Relaxed structures: I4/mmm Pt2Si(112) on P213 ZrOS(110)

2 cells of Pt2Si(112) on 1 of ZrOS(110), with [1-10] along [001]; the film is strained by +2.5% and −1.0% in the plane and −0.6% along its normal. The learned potential PET-MAD placed the film on the substrate, for up to three pairs of terminations. DFT then relaxed up to 6 Å on each side of the interface, with the rest of the substrate held and the rest of the film rigid, and the same atoms of each slab alone.

The interface (20 O, 24 Pt, 20 S, 12 Si and 20 Zr atoms), relaxed in r2SCAN+rVV10:
96
Lattice="5.708 0 0 0 8.0724 0 0 0 44.8" pbc="T T F"
S 5.125 6.307 6.87
S 0.274 2.587 7.364
O 2.346 5.165 7.641
Zr 4.727 0.52 7.889
O 3.213 1.991 8.182
Zr 3.85 4.045 8.201
Zr 1.07 5.971 8.913
O 0.639 8.054 8.911
Zr 1.822 1.511 9.616
O 5.167 4.804 9.578
S 3.314 7.425 9.667
S 2.386 4.021 10.311
S 5.21 2.026 10.918
O 2.308 1.268 11.632
Zr 4.704 4.633 11.625
S 0.479 6.715 11.627
Zr 3.876 0 12.201
O 3.394 6.054 12.392
O 0.54 4.036 12.883
Zr 1.022 2.018 13.074
O 5.168 0.764 13.646
S 3.327 3.367 13.646
Zr 1.832 5.482 13.646
S 2.381 0 14.315
S 5.235 6.054 14.996
Zr 4.686 0.572 15.665
S 0.473 2.687 15.665
O 2.314 5.291 15.665
Zr 3.876 4.036 16.237
O 3.394 2.018 16.428
O 0.54 0 16.919
Zr 1.022 6.054 17.11
Zr 1.832 1.446 17.683
O 5.168 4.8 17.683
S 3.327 7.404 17.683
S 2.381 4.036 18.351
S 5.235 2.018 19.032
O 2.314 1.254 19.701
Zr 4.686 4.609 19.701
S 0.473 6.723 19.701
Zr 3.876 0 20.273
O 3.394 6.054 20.465
O 0.54 4.036 20.955
Zr 1.028 2.028 21.137
O 5.167 0.781 21.702
S 3.331 3.37 21.727
Zr 1.832 5.478 21.727
S 2.361 0.007 22.393
S 5.218 6.073 23.07
Zr 4.659 0.609 23.703
O 2.285 5.284 23.738
S 0.474 2.716 23.757
Zr 3.89 4.078 24.333
O 3.424 2.051 24.503
O 0.434 0.091 25.015
Zr 1.001 6.161 25.171
Zr 1.822 1.504 25.722
S 3.217 7.422 25.662
O 5.127 4.92 25.866
S 2.292 4.007 26.31
Si 5.095 4.963 27.624
Pt 3.619 2.802 27.929
Pt 3.659 6.985 27.941
Si 5.131 0.86 28.05
Pt 0.698 2.844 27.989
Pt 0.756 6.954 28.007
Si 2.28 2.977 29.933
Pt 0.858 4.929 29.93
Pt 3.751 4.96 29.885
Si 2.294 6.924 29.924
Pt 0.899 0.904 30.027
Pt 3.7 0.922 30.005
Pt 3.717 2.97 31.932
Si 5.147 4.964 31.912
Pt 0.869 6.962 31.943
Pt 3.726 6.971 31.941
Si 5.147 0.93 31.953
Pt 0.859 2.955 31.957
Pt 0.868 0.939 33.935
Pt 3.722 0.938 33.935
Si 2.296 2.954 33.942
Pt 0.868 4.975 33.935
Pt 3.722 4.974 33.935
Si 2.296 6.99 33.942
Pt 0.857 2.97 35.904
Pt 3.732 2.971 35.904
Pt 0.857 7.006 35.904
Pt 3.732 7.007 35.904
Si 5.151 0.95 35.994
Si 5.151 4.986 35.994
Pt 0.926 0.957 37.849
Pt 3.675 0.958 37.849
Pt 0.926 4.993 37.849
Pt 3.675 4.994 37.849
Si 2.299 2.977 37.962
Si 2.299 7.013 37.962

The strained slab of I4/mmm Pt2Si(112) alone (24 Pt and 12 Si atoms), relaxed in r2SCAN+rVV10:
36
Lattice="5.708 0 0 0 8.0724 0 0 0 24" pbc="T T F"
Si 5.071 1.006 6.96
Si 5.071 5.043 6.96
Pt 0.709 3.025 7.109
Pt 3.726 3.025 7.109
Pt 0.709 7.061 7.109
Pt 3.726 7.061 7.109
Pt 0.803 1.007 9.032
Pt 3.632 1.007 9.032
Si 2.217 3.025 8.967
Pt 0.803 5.043 9.032
Pt 3.632 5.043 9.032
Si 2.217 7.061 8.967
Si 5.071 1.007 10.986
Pt 0.792 3.025 11.005
Pt 3.642 3.025 11.004
Si 5.071 5.043 10.986
Pt 0.792 7.061 11.005
Pt 3.642 7.061 11.004
Pt 0.789 1.008 12.994
Pt 3.643 1.007 12.993
Si 2.217 3.023 13
Pt 0.789 5.044 12.994
Pt 3.643 5.043 12.993
Si 2.217 7.059 13
Pt 0.778 3.039 14.963
Pt 3.654 3.04 14.963
Pt 0.778 7.075 14.963
Pt 3.654 7.076 14.963
Si 5.072 1.019 15.052
Si 5.072 5.055 15.052
Pt 0.847 1.026 16.907
Pt 3.596 1.027 16.907
Pt 0.847 5.062 16.907
Pt 3.596 5.063 16.907
Si 2.22 3.046 17.021
Si 2.22 7.082 17.021
